Relaxed crystal structures

Sr2HgO2Cl2 (C2/m), relaxed in r2SCAN:
{"group": "C2/m", "cell": {"a": 11.939, "b": 3.975, "c": 7.641, "beta": 121.36}, "sites": [["Sr", "4i", 0.1957, 0, 0.7513], ["Hg", "2a", 0, 0, 0], ["O", "4i", 0.1852, 0, 0.0657], ["Cl", "4i", 0.414, 0, 0.6162]]}

HgO (Pnma), relaxed in r2SCAN:
{"group": "Pnma", "cell": {"a": 6.67, "b": 5.597, "c": 3.576}, "sites": [["Hg", "4c", 0.1156, 0.25, 0.2467], ["O", "4c", 0.3639, 0.25, 0.5809]]}

Sr3O(O2)2 (I4/mmm), relaxed in r2SCAN:
{"group": "I4/mmm", "cell": {"a": 3.55, "c": 19.122}, "sites": [["Sr", "2a", 0, 0, 0], ["Sr", "4e", 0, 0, 0.3392], ["O", "2b", 0, 0, 0.5], ["O", "4e", 0, 0, 0.1259], ["O", "4e", 0, 0, 0.203]]}

Sr3O(O2)2 (C2/m), relaxed in r2SCAN:
{"group": "C2/m", "cell": {"a": 11.85, "b": 5.015, "c": 4.075, "beta": 95.9}, "sites": [["Sr", "2b", 0, 0.5, 0], ["Sr", "4i", 0.1622, 0, 0.6583], ["O", "2a", 0, 0, 0], ["O", "4i", 0.2923, 0, 0.1873], ["O", "4i", 0.3719, 0, 0.4903]]}

Sr3O(O2)2 (C2/m), relaxed in r2SCAN:
{"group": "C2/m", "cell": {"a": 7.273, "b": 3.567, "c": 9.401, "beta": 102.02}, "sites": [["Sr", "2c", 0, 0, 0.5], ["Sr", "4i", 0.6801, 0, 0.1593], ["O", "2a", 0, 0, 0], ["O", "4i", 0.418, 0, 0.2857], ["O", "4i", 0.2699, 0, 0.3714]]}

Sr3O(O2)2 (Cm), relaxed in r2SCAN:
{"group": "Cm", "cell": {"a": 11.844, "b": 5.015, "c": 4.075, "beta": 95.91}, "sites": [["Sr", "2a", 0, 0.5, 0], ["Sr", "2a", 0.1606, 0, 0.6498], ["Sr", "2a", 0.8362, 0, 0.3333], ["O", "2a", 0.0036, 0, 0.0152], ["O", "2a", 0.2932, 0, 0.1836], ["O", "2a", 0.3712, 0, 0.4905], ["O", "2a", 0.7088, 0, 0.8082], ["O", "2a", 0.6271, 0, 0.5104]]}

Sr3O2(O2) (C2/m), relaxed in r2SCAN:
{"group": "C2/m", "cell": {"a": 11.697, "b": 5.052, "c": 3.877, "beta": 101.19}, "sites": [["Sr", "2b", 0, 0.5, 0], ["Sr", "4i", 0.1785, 0, 0.7081], ["O", "4i", 0.0428, 0, 0.1641], ["O", "4i", 0.3303, 0, 0.3031]]}

Sr3O2(O2) (Cm), relaxed in r2SCAN:
{"group": "Cm", "cell": {"a": 11.675, "b": 5.052, "c": 3.889, "beta": 100.52}, "sites": [["Sr", "2a", 0.0057, 0.5, 0.0228], ["Sr", "2a", 0.1759, 0, 0.6723], ["Sr", "2a", 0.8203, 0, 0.2596], ["O", "2a", 0.0376, 0, 0.1328], ["O", "2a", 0.9542, 0, 0.8034], ["O", "2a", 0.3206, 0, 0.2434], ["O", "2a", 0.661, 0, 0.6449]]}

Sr3O(O2)2 (Imm2), relaxed in r2SCAN:
{"group": "Imm2", "cell": {"a": 3.546, "b": 10.636, "c": 6.428}, "sites": [["Sr", "2a", 0, 0, 0.47], ["Sr", "4d", 0, 0.3362, 0.5165], ["O", "2a", 0, 0, 0.0663], ["O", "4d", 0, 0.3462, 0.129], ["O", "4d", 0, 0.3314, 0.9005]]}

Sr3O(O2)2 (Immm), relaxed in r2SCAN:
{"group": "Immm", "cell": {"a": 3.548, "b": 10.652, "c": 6.395}, "sites": [["Sr", "2c", 0, 0, 0.5], ["Sr", "4h", 0, 0.3372, 0.5], ["O", "2a", 0, 0, 0], ["O", "8l", 0, 0.3401, 0.1152]]}

Sr3O2(O2) (Imm2), relaxed in r2SCAN:
{"group": "Imm2", "cell": {"a": 3.548, "b": 10.623, "c": 6.162}, "sites": [["Sr", "2a", 0, 0, 0.5], ["Sr", "4d", 0, 0.3286, 0.4636], ["O", "2a", 0, 0, 0.1173], ["O", "2a", 0, 0, 0.8812], ["O", "4d", 0, 0.3262, 0.0438]]}
